Relaxed structures: P42/nmc ZrO2(100) on P42/nmc HfO2(100)

1 cell of ZrO2(100) on 1 of HfO2(100), with [010] along [010]; the film is strained by −0.9% and −0.9% in the plane and +1.0% along its normal. The learned potential PET-MAD placed the film on the substrate, for up to three pairs of terminations. DFT then relaxed up to 6 Å on each side of the interface, with the rest of the substrate held and the rest of the film rigid, and the same atoms of each slab alone.

The interface (11 Hf, 44 O and 11 Zr atoms), relaxed in r2SCAN+rVV10:
66
Lattice="3.5642 0 0 0 5.1523 0 0 0 51.2" pbc="T T F"
O 1.782 0.911 6.586
O 1.781 3.343 6.652
Hf 3.564 2.046 6.927
Hf 1.782 4.676 8.191
O 0.001 0.693 8.438
O 3.563 3.313 8.485
O 1.78 4.135 10.252
O 1.782 1.568 10.408
Hf 0.002 2.522 10.418
Hf 1.782 0 12.091
O 0 1.038 12.091
O 0 3.615 12.091
O 1.782 1.538 13.873
Hf 0 2.576 13.873
O 1.782 4.114 13.873
Hf 1.782 0 15.655
O 0 1.038 15.655
O 0 3.615 15.655
O 1.782 1.538 17.437
Hf 0 2.576 17.437
O 1.782 4.114 17.437
Hf 1.782 0 19.219
O 0 1.038 19.219
O 0 3.615 19.219
O 1.782 1.549 21.008
Hf 3.564 2.582 21.008
O 1.782 4.126 21.008
Hf 1.782 0.005 22.794
O 0 1.036 22.793
O 0 3.611 22.796
O 1.782 1.548 24.572
Hf 0 2.582 24.584
O 1.782 4.12 24.58
Zr 1.782 0 26.38
O 0 1.052 26.37
O 0 3.614 26.378
O 1.782 1.534 28.187
Zr 0 2.589 28.19
O 1.782 4.118 28.19
Zr 1.782 0.003 29.997
O 0 1.056 29.999
O 0 3.623 29.999
O 1.782 1.547 31.807
Zr 0 2.584 31.807
O 1.782 4.133 31.806
O 0 1.029 33.623
O 3.564 3.596 33.623
Zr 1.781 5.145 33.623
O 1.782 1.547 35.438
Zr 0 2.584 35.438
O 1.782 4.133 35.437
O 0 1.029 37.254
O 3.564 3.596 37.254
Zr 1.781 5.145 37.254
O 1.782 1.547 39.069
Zr 0 2.584 39.069
O 1.782 4.133 39.069
Zr 1.781 0.055 40.771
O 3.564 1.022 40.778
O 0.001 3.601 40.922
O 1.784 1.814 42.743
O 1.784 4.364 42.709
Zr 0.002 3.008 42.991
Zr 1.783 0.478 44.282
O 0.001 1.616 44.623
O 0.001 4.32 44.561

The strained slab of P42/nmc ZrO2(100) alone (22 O and 11 Zr atoms), relaxed in r2SCAN+rVV10:
33
Lattice="3.5642 0 0 0 5.1523 0 0 0 32" pbc="T T F"
O 0 1.616 6.832
O 0 4.312 6.89
Zr 1.782 0.467 7.159
Zr 0 2.995 8.459
O 1.782 1.795 8.71
O 1.782 4.346 8.725
O 0 3.614 10.518
Zr 1.78 0.061 10.659
O 3.563 1.036 10.652
O 1.781 1.55 12.369
Zr 3.563 2.586 12.369
O 1.781 4.135 12.369
O 3.563 1.031 14.185
O 3.562 3.598 14.186
Zr 1.78 5.147 14.185
O 1.781 1.55 16
Zr 3.563 2.586 16
O 1.781 4.135 16
O 3.563 1.031 17.816
O 3.562 3.598 17.817
Zr 1.78 5.147 17.816
O 1.781 1.55 19.631
Zr 3.563 2.586 19.631
O 1.781 4.135 19.631
Zr 1.78 0.057 21.334
O 3.563 1.024 21.34
O 0 3.604 21.484
O 1.782 1.817 23.305
O 1.782 4.367 23.272
Zr 0.001 3.011 23.553
Zr 1.782 0.48 24.845
O 3.564 4.323 25.123
O 0 1.619 25.185
